Relaxed structures: BN on Sb2Te3

In the stack, the two sheets are strained by up to about 3% to share a cell.

The stack (B21N21Sb14Te21), relaxed in r2SCAN+rVV10:
77
Lattice="11.3706 0 0 -5.6853 9.8472 0 0 0 24.9808" pbc="T T F"
Te 0 0 7.01
Te 7.31 1.407 7.01
Te 3.249 2.813 7.01
Te -0.812 4.22 7.01
Te 6.498 5.627 7.01
Te 2.436 7.034 7.01
Te -1.624 8.44 7.01
Sb 4.873 0.938 8.698
Sb 0.812 2.345 8.698
Sb 8.122 3.751 8.698
Sb 4.061 5.158 8.699
Sb 0 6.565 8.698
Sb -4.061 7.971 8.698
Sb 3.249 9.378 8.698
Te 2.436 0.469 10.691
Te 9.746 1.875 10.69
Te 5.685 3.282 10.69
Te 1.625 4.69 10.69
Te -2.436 6.095 10.691
Te 4.873 7.502 10.69
Te 0.812 8.909 10.691
Sb 0 0 12.682
Sb 7.31 1.407 12.682
Sb 3.249 2.814 12.682
Sb -0.813 4.22 12.683
Sb 6.497 5.627 12.682
Sb 2.437 7.033 12.682
Sb -1.624 8.441 12.683
Te 4.874 0.937 14.372
Te 0.812 2.343 14.371
Te 8.123 3.751 14.371
Te 4.06 5.159 14.372
Te 0 6.565 14.371
Te -4.062 7.972 14.371
Te 3.249 9.379 14.371
B 0.31 0.17 17.976
N 4.1 0.17 17.985
N 1.664 0.639 17.977
B 9.244 0.639 17.981
B 6.807 1.108 17.977
N 10.598 1.108 17.978
B 4.371 1.577 17.979
N 8.161 1.577 17.978
B 1.934 2.046 17.98
N 5.725 2.046 17.981
B -0.502 2.515 17.981
N 3.288 2.514 17.977
N 0.851 2.984 17.991
B 8.432 2.984 17.98
N -1.585 3.452 17.979
B 5.995 3.452 17.983
B 3.559 3.921 17.978
N 7.349 3.921 17.989
B 1.122 4.39 17.982
N 4.913 4.39 17.985
B -1.314 4.859 17.977
N 2.476 4.859 17.979
N 0.039 5.328 17.984
B 7.619 5.328 17.979
N -2.397 5.797 17.975
B 5.183 5.797 17.979
B 2.747 6.266 17.977
N 6.537 6.266 17.979
B 0.31 6.735 17.979
N 4.1 6.735 17.979
B -2.126 7.204 17.98
N 1.664 7.204 17.979
N -0.773 7.673 17.984
B 6.808 7.673 17.979
N -3.209 8.141 17.989
B 4.371 8.142 17.982
B 1.935 8.61 17.981
N 5.724 8.61 17.979
B -0.502 9.079 17.98
N 3.288 9.079 17.994
B -2.939 9.548 17.981
N 0.851 9.548 17.976
